Relaxed structures from a DFT study of the aqueous cleavage of the Si-N bond of Si(OH)3-NHSiH3 (a cluster model of silicon nitride) by F⁻; 1 further explicit water

They can include metastable forms and fragments. Learned potentials proposed many of the starting structures.

The reactants' complex (1 F, 9 H, 1 N, 4 O and 2 Si atoms, charge -1, singlet), relaxed in B3LYP-D4 in a continuum of water:
17
pbc="F F F"
O 0.091 1.576 -1.393
Si 1.01 0.524 -0.533
O 0.97 0.802 1.071
O 2.519 0.823 -1.133
N 0.548 -1.113 -0.765
Si 0.183 -2.295 0.446
F -1.223 1.452 2.036
O -2.325 1.881 -0.216
H -0.838 1.698 -1.061
H 0.074 1.065 1.501
H 3.209 0.172 -0.94
H 0.481 -1.442 -1.729
H 1.331 -2.545 1.357
H -0.158 -3.561 -0.248
H -0.968 -1.895 1.298
H -2.935 1.152 -0.402
H -1.969 1.705 0.713

The products' complex (1 F, 9 H, 1 N, 4 O and 2 Si atoms, charge -1, singlet), relaxed in B3LYP-D4 in a continuum of water:
17
pbc="F F F"
O -1.02 0.583 -1.493
Si -1.479 -0.964 -1.193
O -0.407 -1.916 -2.037
O -1.699 -1.389 0.302
N 0.82 1.449 0.383
Si 2.292 0.535 0.225
F -2.865 -1.071 -2.064
O -1.049 0.102 2.354
H -0.34 0.954 -0.86
H -0.369 -2.846 -1.772
H 0.231 1.193 1.189
H 0.913 2.466 0.348
H 1.923 -0.901 0.216
H 2.932 0.904 -1.061
H 3.282 0.757 1.314
H -1.323 -0.46 1.559
H -1.841 0.605 2.59

An intermediate (1 F, 9 H, 1 N, 4 O and 2 Si atoms, charge -1, singlet), relaxed in B3LYP-D4 in a continuum of water:
17
pbc="F F F"
O -1.565 -0.359 -1.46
Si -0.173 0.405 -0.872
O 0.838 -0.949 -1.342
O 0.615 1.437 -1.961
N 0.323 0.255 0.788
Si -0.202 1.203 2.122
F -1.189 1.783 -0.356
O 0.586 -3.29 -0.026
H -2.358 0.184 -1.348
H 0.817 -1.134 -2.29
H 0.242 2.33 -1.954
H 0.989 -0.486 0.999
H 0.492 0.675 3.331
H -1.663 1.122 2.395
H 0.143 2.647 2.024
H 1.419 -3.4 0.456
H 0.686 -2.424 -0.506

An intermediate (1 F, 9 H, 1 N, 4 O and 2 Si atoms, charge -1, singlet), relaxed in B3LYP-D4 in a continuum of water:
17
pbc="F F F"
O -0.282 -0.378 -2.229
Si -0.605 0.65 -0.94
O -2.038 0.56 -0.134
O 0.615 1.63 -0.335
N 0.178 -0.793 0.207
Si 1.919 -0.751 0.581
F -1.174 1.881 -1.996
O -1.758 -0.644 2.107
H -0.524 0.002 -3.086
H -0.061 -1.682 -0.247
H 0.631 2.521 -0.714
H -0.411 -0.787 1.096
H 2.311 -2.101 1.059
H 2.696 -0.434 -0.634
H 2.156 0.227 1.66
H -2.008 0.095 0.788
H -1.644 0.005 2.817
